Relaxed point defects in Y2ZrSi2 (P4/mbm)

Each is one defect in a periodic cell, named by the atoms that it adds and removes. Nearby atoms may have rearranged, and its site needn't be the most stable one. Unless it was free, the lattice is the bulk crystal's, which may come from another functional.

One interstitial N atom (NSi24Y24Zr12), relaxed in r2SCAN with the lattice free:
61
Lattice="7.286 -7.2854 -0.0002 -0.0008 -7.2861 8.4146 -14.5712 7.2859 -16.8279" pbc="T T T"
Y -13.245 4.965 -14.751
Si -10.013 0.877 -12.658
Si -13.666 2.786 -12.657
Si -8.12 -2.749 -12.629
Zr -7.245 0.013 -12.638
Zr -10.885 3.658 -12.612
Y -5.877 -2.372 -10.524
Y -9.572 -1.241 -10.527
Y -12.138 1.381 -10.529
Y -8.608 2.398 -10.527
N -10.885 3.655 -10.525
Si -6.377 -4.502 -8.399
Zr -10.876 -3.614 -8.445
Zr -3.599 -3.633 -8.439
Si -8.115 -2.749 -8.428
Si -11.763 -0.855 -8.429
Si -4.471 -0.852 -8.392
Zr -14.527 0.009 -8.425
Zr -7.239 0.012 -8.412
Si -10.014 0.88 -8.396
Y -4.904 -5.99 -6.3
Y -8.527 -4.934 -6.339
Y -1.24 -4.939 -6.299
Y -5.959 -2.327 -6.297
Y -9.582 -1.271 -6.336
Y -2.289 -1.274 -6.301
Y -4.895 1.305 -6.318
Si -4.472 -8.14 -4.24
Si -2.723 -6.406 -4.207
Si -6.371 -4.511 -4.208
Si 0.919 -4.495 -4.211
Zr -3.609 -3.647 -4.191
Si -8.109 -2.759 -4.237
Si -0.822 -2.767 -4.21
Si -4.467 -0.857 -4.205
Zr -7.244 0.016 -4.211
Si -2.731 0.889 -4.209
Y -2.347 -8.641 -2.107
Y -4.913 -6.02 -2.109
Y 2.388 -5.976 -2.109
Y -1.244 -4.94 -2.111
Y -5.981 -2.335 -2.11
Y 1.331 -2.321 -2.111
Y -2.302 -1.285 -2.114
Si -0.819 -10.047 0.021
Si 2.817 -8.149 -0.014
Zr 0.038 -7.27 -0.006
Si -2.724 -6.401 -0.006
Si 4.554 -6.404 -0.018
Si -6.365 -4.511 -0.007
Si 0.908 -4.494 -0.013
Zr -3.609 -3.646 -0.029
Si -0.832 -2.766 -0.012
Y 1.338 -9.623 2.094
Y 4.981 -8.566 2.095
Y 2.376 -5.987 2.078
Y -1.253 -4.924 2.098
Zr 3.695 -10.9 4.221
Si 2.81 -8.145 4.198
Zr 0.048 -7.276 4.198
Y 6.067 -12.212 6.302
